Relaxed point defects in CaTe2O7 (Imma)

Each is one defect in a periodic cell, named by the atoms that it adds and removes. Nearby atoms may have rearranged, and its site needn't be the most stable one. Unless it was free, the lattice is the bulk crystal's, which may come from another functional.

One interstitial Cu atom (Ca8CuO56Te16, net moment 0.1 μB), relaxed in r2SCAN with the lattice free:
81
Lattice="-7.2553 -0.0148 -7.3754 -7.2554 0.0148 7.3755 21.766 10.0352 0.0195" pbc="T T T"
O -5.167 1.129 -6.846
O 10.878 9.029 -5.795
Te -1.814 2.495 -5.523
Ca 9.046 7.509 -5.543
O 14.504 9.253 -5.48
O 7.249 5.944 -5.296
O -3.63 2.479 -4.851
O -5.787 1.235 -4.152
O -1.503 3.849 -4.221
O 1.489 3.848 -4.221
O -1.423 1.287 -4.065
Te -7.262 0.004 -3.734
O 13.087 8.729 -3.317
O 5.765 6.194 -3.175
O 8.732 6.195 -3.175
O 8.726 8.779 -3.233
O 10.881 7.538 -2.529
O -7.262 0.844 -2.075
O -0.007 4.038 -2.098
Ca -1.863 2.577 -1.893
Ca 1.852 2.577 -1.897
Te 5.425 7.51 -1.851
Te 9.072 7.51 -1.85
Te 12.696 7.522 -1.857
Ca -5.464 2.506 -1.838
O -3.648 4.171 -1.655
O 3.634 4.171 -1.655
O -3.632 0.987 -1.588
O 14.504 7.527 -1.173
O 7.249 7.552 -1.175
O 12.367 8.878 -0.562
O 16.641 8.878 -0.562
O 9.346 8.887 -0.537
O 2.169 6.284 -0.446
O 5.076 6.285 -0.432
O 9.42 6.285 -0.431
O 12.328 6.284 -0.446
Te 3.621 5.016 -0.002
Te 10.886 10.033 0.006
Te 18.122 10.033 0.006
O -2.18 3.748 0.427
O 2.166 3.748 0.427
O -5.087 3.75 0.443
O 5.074 3.75 0.443
O -2.101 1.144 0.529
O -9.401 1.157 0.555
O -5.123 1.157 0.554
O -7.262 2.505 1.168
O -0.007 2.485 1.167
O 10.874 9.044 1.581
O 3.608 5.861 1.65
O 10.889 5.861 1.651
Te -1.83 2.522 1.844
Te 1.817 2.521 1.844
Ca 12.707 7.525 1.833
Te -5.454 2.509 1.852
Ca 5.391 7.454 1.885
Ca 9.106 7.454 1.887
O 7.249 5.991 2.094
O 14.504 9.184 2.068
O -3.638 2.494 2.524
O -1.482 1.25 3.223
O -1.488 3.834 3.172
O 1.475 3.833 3.172
O -5.844 1.302 3.31
Te -0.007 5.023 3.686
Te 7.249 5.023 3.686
Te 14.504 10.025 3.727
O 8.666 8.743 4.059
O 13.027 8.794 4.143
O 5.754 6.182 4.218
O 8.744 6.182 4.218
O 10.872 7.553 4.846
O -0.006 4.088 5.294
O -7.261 0.774 5.473
Ca -1.803 2.521 5.538
Te 9.056 7.537 5.519
O -3.636 1.002 5.787
O 12.408 8.902 6.839
Cu -7.261 0.015 7.363
Te 3.62 5.031 7.374
